Relaxed surfaces of Rh2Ni3O6 (C2/m)

Miller indices refer to the conventional cell with roughly a = 5.2 Å, b = 9.0 Å, c = 4.9 Å, beta = 110.6°. A slab's termination, or an adsorbate's site, needn't be the most stable one. Unless it was free, the lattice is the bulk crystal's, which may come from another functional.

A (131) slab with H2O added as an adsorbate (2 H, 24 Ni, 49 O and 16 Rh atoms), relaxed in r2SCAN with the first 44 atoms held:
91
Lattice="8.9541 0 0 2.96 11.8574 0 0 0 20.9814" pbc="T T F"
O 2.26 0.58 5.722
O 8.217 6.509 5.722
Rh 6.656 5.196 5.956
Rh 9.733 5.177 6.006
Rh 3.659 11.125 5.956
Rh 6.736 11.106 6.006
Ni 6.775 2.127 6.06
Ni 3.771 2.402 6.107
O 2.148 3.527 6.125
O 5.434 3.583 6.12
O 8.173 3.775 6.11
Ni 3.778 8.055 6.06
Ni 9.728 8.331 6.107
O 2.437 9.512 6.12
O 8.105 9.456 6.125
O 5.176 9.704 6.11
O 8.333 0.786 6.191
O 5.073 0.89 6.151
Ni 0.968 2.013 6.216
O 5.336 6.714 6.191
O 2.076 6.819 6.151
Ni 6.925 7.942 6.216
O 6.74 2.134 8.044
O 9.839 5.118 7.981
O 3.743 8.063 8.044
O 6.842 11.047 7.981
Ni 2.281 3.678 8.123
Ni 5.263 3.711 8.134
Ni 8.239 9.607 8.123
Ni 11.22 9.64 8.134
Rh 5.222 0.744 8.167
Rh 8.227 0.734 8.21
O 0.602 2.311 8.185
O 3.888 2.324 8.181
Ni 8.188 3.802 8.157
Rh 2.225 6.673 8.167
Rh 5.23 6.662 8.21
O 6.559 8.24 8.185
O 9.845 8.252 8.181
Ni 5.191 9.731 8.157
O 6.604 5.094 8.324
O 3.607 11.023 8.324
O 3.734 5.231 8.354
O 9.692 11.16 8.354
O 2.249 3.673 10.128
O 8.198 9.597 10.125
O 8.338 3.812 10.16
O 5.329 9.73 10.158
O 5.085 0.646 10.301
O 8.38 0.666 10.298
Rh 0.754 2.241 10.27
Rh 3.756 2.226 10.315
Ni 6.751 5.1 10.322
O 2.098 6.581 10.298
O 5.382 6.584 10.296
Rh 6.708 8.165 10.271
Rh 9.713 8.158 10.309
Ni 3.738 11.013 10.328
Ni 6.667 11.115 10.336
Ni 9.657 11.148 10.35
O 2.238 0.838 10.436
Ni 3.703 5.22 10.358
Ni 9.68 5.196 10.351
O 8.19 6.761 10.439
O 5.101 3.778 10.501
O 11.055 9.719 10.483
Ni 7.988 0.986 12.246
O 3.912 2.069 12.333
O 0.642 2.195 12.29
Ni 5.06 6.835 12.275
O 9.86 8.03 12.32
O 6.611 8.12 12.288
O 9.794 11.308 12.348
Ni 5.194 0.545 12.366
Ni 2.196 0.84 12.415
O 6.748 5.144 12.376
O 9.516 5.336 12.366
O 3.839 5.358 12.356
Ni 2.239 6.539 12.364
Ni 8.178 6.79 12.421
O 3.776 11.045 12.406
O 6.492 11.232 12.352
Rh 5.205 3.717 12.476
Rh 8.292 3.729 12.528
Rh 5.276 9.62 12.522
Rh 11.145 9.668 12.493
O 6.738 2.417 12.769
O 3.716 8.24 12.773
H 3.109 8.874 14.487
O 2.4 9.543 14.615
H 2.862 10.356 14.858

A (131) slab with NH3 added as an adsorbate (3 H, 1 N, 24 Ni, 48 O and 16 Rh atoms), relaxed in r2SCAN with the first 44 atoms held:
92
Lattice="8.9541 0 0 2.96 11.8574 0 0 0 20.9814" pbc="T T F"
O 2.26 0.58 5.722
O 8.217 6.509 5.722
Rh 6.656 5.196 5.956
Rh 9.733 5.177 6.006
Rh 3.659 11.125 5.956
Rh 6.736 11.106 6.006
Ni 6.775 2.127 6.06
Ni 3.771 2.402 6.107
O 2.148 3.527 6.125
O 5.434 3.583 6.12
O 8.173 3.775 6.11
Ni 3.778 8.055 6.06
Ni 9.728 8.331 6.107
O 2.437 9.512 6.12
O 8.105 9.456 6.125
O 5.176 9.704 6.11
O 8.333 0.786 6.191
O 5.073 0.89 6.151
Ni 0.968 2.013 6.216
O 5.336 6.714 6.191
O 2.076 6.819 6.151
Ni 6.925 7.942 6.216
O 6.74 2.134 8.044
O 9.839 5.118 7.981
O 3.743 8.063 8.044
O 6.842 11.047 7.981
Ni 2.281 3.678 8.123
Ni 5.263 3.711 8.134
Ni 8.239 9.607 8.123
Ni 11.22 9.64 8.134
Rh 5.222 0.744 8.167
Rh 8.227 0.734 8.21
O 0.602 2.311 8.185
O 3.888 2.324 8.181
Ni 8.188 3.802 8.157
Rh 2.225 6.673 8.167
Rh 5.23 6.662 8.21
O 6.559 8.24 8.185
O 9.845 8.252 8.181
Ni 5.191 9.731 8.157
O 6.604 5.094 8.324
O 3.607 11.023 8.324
O 3.734 5.231 8.354
O 9.692 11.16 8.354
O 2.248 3.673 10.128
O 8.197 9.597 10.125
O 8.338 3.81 10.161
O 5.331 9.73 10.158
O 5.084 0.645 10.302
O 8.379 0.666 10.297
Rh 0.755 2.239 10.269
Rh 3.755 2.227 10.315
Ni 6.752 5.098 10.323
O 2.094 6.58 10.298
O 5.383 6.583 10.294
Rh 6.708 8.165 10.269
Rh 9.71 8.158 10.307
Ni 3.735 11.01 10.323
Ni 6.667 11.115 10.34
Ni 9.661 11.142 10.348
O 2.241 0.838 10.434
Ni 3.702 5.219 10.356
Ni 9.679 5.193 10.351
O 8.186 6.758 10.437
O 11.064 9.712 10.447
O 5.102 3.778 10.5
Ni 7.989 0.983 12.241
O 3.908 2.075 12.334
O 0.644 2.191 12.291
Ni 5.029 6.864 12.258
O 9.848 8.035 12.327
O 6.601 8.117 12.289
Ni 5.188 0.554 12.359
Ni 2.192 0.834 12.413
O 6.76 5.135 12.378
O 9.516 5.336 12.37
O 3.839 5.364 12.354
Ni 2.238 6.546 12.357
Ni 8.163 6.777 12.414
O 3.767 11.049 12.392
O 6.487 11.229 12.361
O 9.785 11.309 12.355
Rh 5.207 3.721 12.474
Rh 8.293 3.723 12.527
Rh 5.253 9.613 12.515
Rh 11.13 9.67 12.501
O 3.695 8.241 12.744
O 6.736 2.412 12.769
N 11.113 9.674 14.562
H 2.802 8.942 14.853
H 10.186 9.484 14.928
H 11.436 10.562 14.93

A (131) slab (24 Ni, 48 O and 16 Rh atoms), relaxed in r2SCAN with the first 44 atoms held:
88
Lattice="8.9541 0 0 2.96 11.8574 0 0 0 20.9814" pbc="T T F"
O 2.26 0.58 5.722
O 8.217 6.509 5.722
Rh 6.656 5.196 5.956
Rh 9.733 5.177 6.006
Rh 3.659 11.125 5.956
Rh 6.736 11.106 6.006
Ni 6.775 2.127 6.06
Ni 3.771 2.402 6.107
O 2.148 3.527 6.125
O 5.434 3.583 6.12
O 8.173 3.775 6.11
Ni 3.778 8.055 6.06
Ni 9.728 8.331 6.107
O 2.437 9.512 6.12
O 8.105 9.456 6.125
O 5.176 9.704 6.11
O 8.333 0.786 6.191
O 5.073 0.89 6.151
Ni 0.968 2.013 6.216
O 5.336 6.714 6.191
O 2.076 6.819 6.151
Ni 6.925 7.942 6.216
O 6.74 2.134 8.044
O 9.839 5.118 7.981
O 3.743 8.063 8.044
O 6.842 11.047 7.981
Ni 2.281 3.678 8.123
Ni 5.263 3.711 8.134
Ni 8.239 9.607 8.123
Ni 11.22 9.64 8.134
Rh 5.222 0.744 8.167
Rh 8.227 0.734 8.21
O 0.602 2.311 8.185
O 3.888 2.324 8.181
Ni 8.188 3.802 8.157
Rh 2.225 6.673 8.167
Rh 5.23 6.662 8.21
O 6.559 8.24 8.185
O 9.845 8.252 8.181
Ni 5.191 9.731 8.157
O 6.604 5.094 8.324
O 3.607 11.023 8.324
O 3.734 5.231 8.354
O 9.692 11.16 8.354
O 2.249 3.671 10.127
O 8.206 9.6 10.127
O 8.334 3.808 10.157
O 5.338 9.737 10.157
O 5.093 0.649 10.3
O 8.379 0.661 10.297
Rh 0.755 2.239 10.271
Rh 3.76 2.229 10.315
Ni 6.748 5.098 10.324
Ni 9.673 5.191 10.346
O 2.096 6.578 10.301
O 5.382 6.591 10.297
Rh 6.711 8.167 10.271
Rh 9.716 8.157 10.315
Ni 3.753 11.026 10.323
Ni 6.679 11.119 10.347
O 2.243 0.84 10.437
Ni 3.702 5.223 10.358
O 8.199 6.767 10.437
Ni 9.66 11.151 10.359
O 5.101 3.784 10.501
O 11.058 9.712 10.5
Ni 8.014 0.957 12.265
O 3.909 2.085 12.331
O 0.649 2.184 12.29
Ni 5.01 6.894 12.263
O 9.867 8.011 12.331
O 6.606 8.115 12.291
Ni 5.211 0.573 12.373
Ni 2.207 0.844 12.422
O 6.771 5.124 12.372
O 9.505 5.318 12.36
O 3.837 5.375 12.354
Ni 2.212 6.497 12.374
Ni 8.161 6.772 12.422
O 3.772 11.054 12.37
O 6.509 11.247 12.361
O 9.793 11.303 12.356
Rh 5.208 3.726 12.475
Rh 8.284 3.704 12.524
Rh 5.287 9.634 12.524
Rh 11.164 9.654 12.476
O 6.722 2.391 12.756
O 3.726 8.324 12.76

A (131) slab (24 Ni, 48 O and 16 Rh atoms), relaxed in HSE06+D4 with the first 44 atoms held:
88
Lattice="8.9541 0 0 2.96 11.8574 0 0 0 20.9814" pbc="T T F"
O 2.26 0.58 5.722
O 8.217 6.509 5.722
Rh 6.656 5.196 5.956
Rh 9.733 5.177 6.006
Rh 3.659 11.125 5.956
Rh 6.736 11.106 6.006
Ni 6.775 2.127 6.06
Ni 3.771 2.402 6.107
O 2.148 3.527 6.125
O 5.434 3.583 6.12
O 8.173 3.775 6.11
Ni 3.778 8.055 6.06
Ni 9.728 8.331 6.107
O 2.437 9.512 6.12
O 8.105 9.456 6.125
O 5.176 9.704 6.11
O 8.333 0.786 6.191
O 5.073 0.89 6.151
Ni 0.968 2.013 6.216
O 5.336 6.714 6.191
O 2.076 6.819 6.151
Ni 6.925 7.942 6.216
O 6.74 2.134 8.044
O 9.839 5.118 7.981
O 3.743 8.063 8.044
O 6.842 11.047 7.981
Ni 2.281 3.678 8.123
Ni 5.263 3.711 8.134
Ni 8.239 9.607 8.123
Ni 11.22 9.64 8.134
Rh 5.222 0.744 8.167
Rh 8.227 0.734 8.21
O 0.602 2.311 8.185
O 3.888 2.324 8.181
Ni 8.188 3.802 8.157
Rh 2.225 6.673 8.167
Rh 5.23 6.662 8.21
O 6.559 8.24 8.185
O 9.845 8.252 8.181
Ni 5.191 9.731 8.157
O 6.604 5.094 8.324
O 3.607 11.023 8.324
O 3.734 5.231 8.354
O 9.692 11.16 8.354
O 2.251 3.666 10.129
O 8.208 9.595 10.129
O 8.376 0.702 10.247
O 8.337 3.802 10.184
O 5.379 6.631 10.247
O 5.34 9.731 10.184
O 5.08 0.677 10.26
Rh 3.76 2.245 10.289
Rh 0.752 2.258 10.251
Ni 6.749 5.15 10.292
Ni 3.696 5.228 10.342
Ni 9.664 5.211 10.338
O 2.083 6.606 10.26
Rh 6.709 8.187 10.251
Rh 9.717 8.174 10.289
Ni 3.752 11.079 10.292
Ni 6.667 11.14 10.338
Ni 9.653 11.156 10.342
O 2.248 0.871 10.402
O 8.205 6.8 10.402
O 5.107 3.775 10.486
O 11.064 9.703 10.486
Ni 5.199 0.539 12.329
Ni 8.132 0.856 12.285
O 3.95 2.108 12.296
O 0.621 2.207 12.271
O 6.686 5.194 12.348
O 3.832 5.347 12.347
Ni 2.202 6.468 12.329
Ni 5.135 6.785 12.285
O 9.907 8.037 12.296
O 6.578 8.136 12.271
O 3.689 11.123 12.348
O 9.789 11.275 12.347
Ni 2.225 0.953 12.389
Rh 5.216 3.737 12.424
Rh 8.228 3.802 12.448
O 9.474 5.356 12.389
Ni 8.182 6.882 12.389
Rh 5.231 9.731 12.448
Rh 11.173 9.666 12.424
O 6.477 11.284 12.389
O 6.811 2.493 12.599
O 3.814 8.421 12.599

A (131) slab with NH3 added as an adsorbate (3 H, 1 N, 24 Ni, 48 O and 16 Rh atoms), relaxed in HSE06+D4 with the first 44 atoms held:
92
Lattice="8.9541 0 0 2.96 11.8574 0 0 0 20.9814" pbc="T T F"
O 2.26 0.58 5.722
O 8.217 6.509 5.722
Rh 6.656 5.196 5.956
Rh 9.733 5.177 6.006
Rh 3.659 11.125 5.956
Rh 6.736 11.106 6.006
Ni 6.775 2.127 6.06
Ni 3.771 2.402 6.107
O 2.148 3.527 6.125
O 5.434 3.583 6.12
O 8.173 3.775 6.11
Ni 3.778 8.055 6.06
Ni 9.728 8.331 6.107
O 2.437 9.512 6.12
O 8.105 9.456 6.125
O 5.176 9.704 6.11
O 8.333 0.786 6.191
O 5.073 0.89 6.151
Ni 0.968 2.013 6.216
O 5.336 6.714 6.191
O 2.076 6.819 6.151
Ni 6.925 7.942 6.216
O 6.74 2.134 8.044
O 9.839 5.118 7.981
O 3.743 8.063 8.044
O 6.842 11.047 7.981
Ni 2.281 3.678 8.123
Ni 5.263 3.711 8.134
Ni 8.239 9.607 8.123
Ni 11.22 9.64 8.134
Rh 5.222 0.744 8.167
Rh 8.227 0.734 8.21
O 0.602 2.311 8.185
O 3.888 2.324 8.181
Ni 8.188 3.802 8.157
Rh 2.225 6.673 8.167
Rh 5.23 6.662 8.21
O 6.559 8.24 8.185
O 9.845 8.252 8.181
Ni 5.191 9.731 8.157
O 6.604 5.094 8.324
O 3.607 11.023 8.324
O 3.734 5.231 8.354
O 9.692 11.16 8.354
O 2.247 3.665 10.125
O 8.202 9.591 10.123
Rh 0.755 2.257 10.241
O 8.34 3.803 10.175
Rh 6.708 8.191 10.242
O 5.345 9.733 10.172
O 5.079 0.683 10.26
O 8.385 0.7 10.256
Rh 3.753 2.242 10.286
Ni 6.751 5.137 10.295
Ni 3.686 5.219 10.337
Ni 9.663 5.213 10.32
O 2.082 6.607 10.26
O 5.382 6.629 10.255
Rh 9.709 8.172 10.28
Ni 3.733 11.033 10.297
Ni 6.662 11.143 10.309
Ni 9.656 11.135 10.331
O 2.242 0.872 10.397
O 8.185 6.79 10.401
O 11.064 9.698 10.418
O 5.099 3.773 10.484
Ni 8.059 0.911 12.241
Ni 5.181 0.546 12.315
O 3.926 2.102 12.296
O 0.616 2.218 12.268
O 3.822 5.347 12.339
Ni 2.198 6.503 12.315
Ni 5.052 6.832 12.257
O 9.863 8.045 12.295
O 6.567 8.169 12.269
O 9.777 11.29 12.338
Ni 2.205 0.904 12.37
Rh 5.215 3.724 12.422
O 6.73 5.144 12.353
O 9.482 5.34 12.371
Ni 8.16 6.834 12.368
O 3.729 11.07 12.37
O 6.474 11.256 12.354
Rh 8.264 3.763 12.463
Rh 5.251 9.683 12.466
Rh 11.137 9.663 12.454
O 6.77 2.471 12.72
O 3.76 8.348 12.718
N 11.079 9.627 14.494
H 2.889 9.019 14.774
H 10.198 9.24 14.811
H 11.203 10.541 14.91
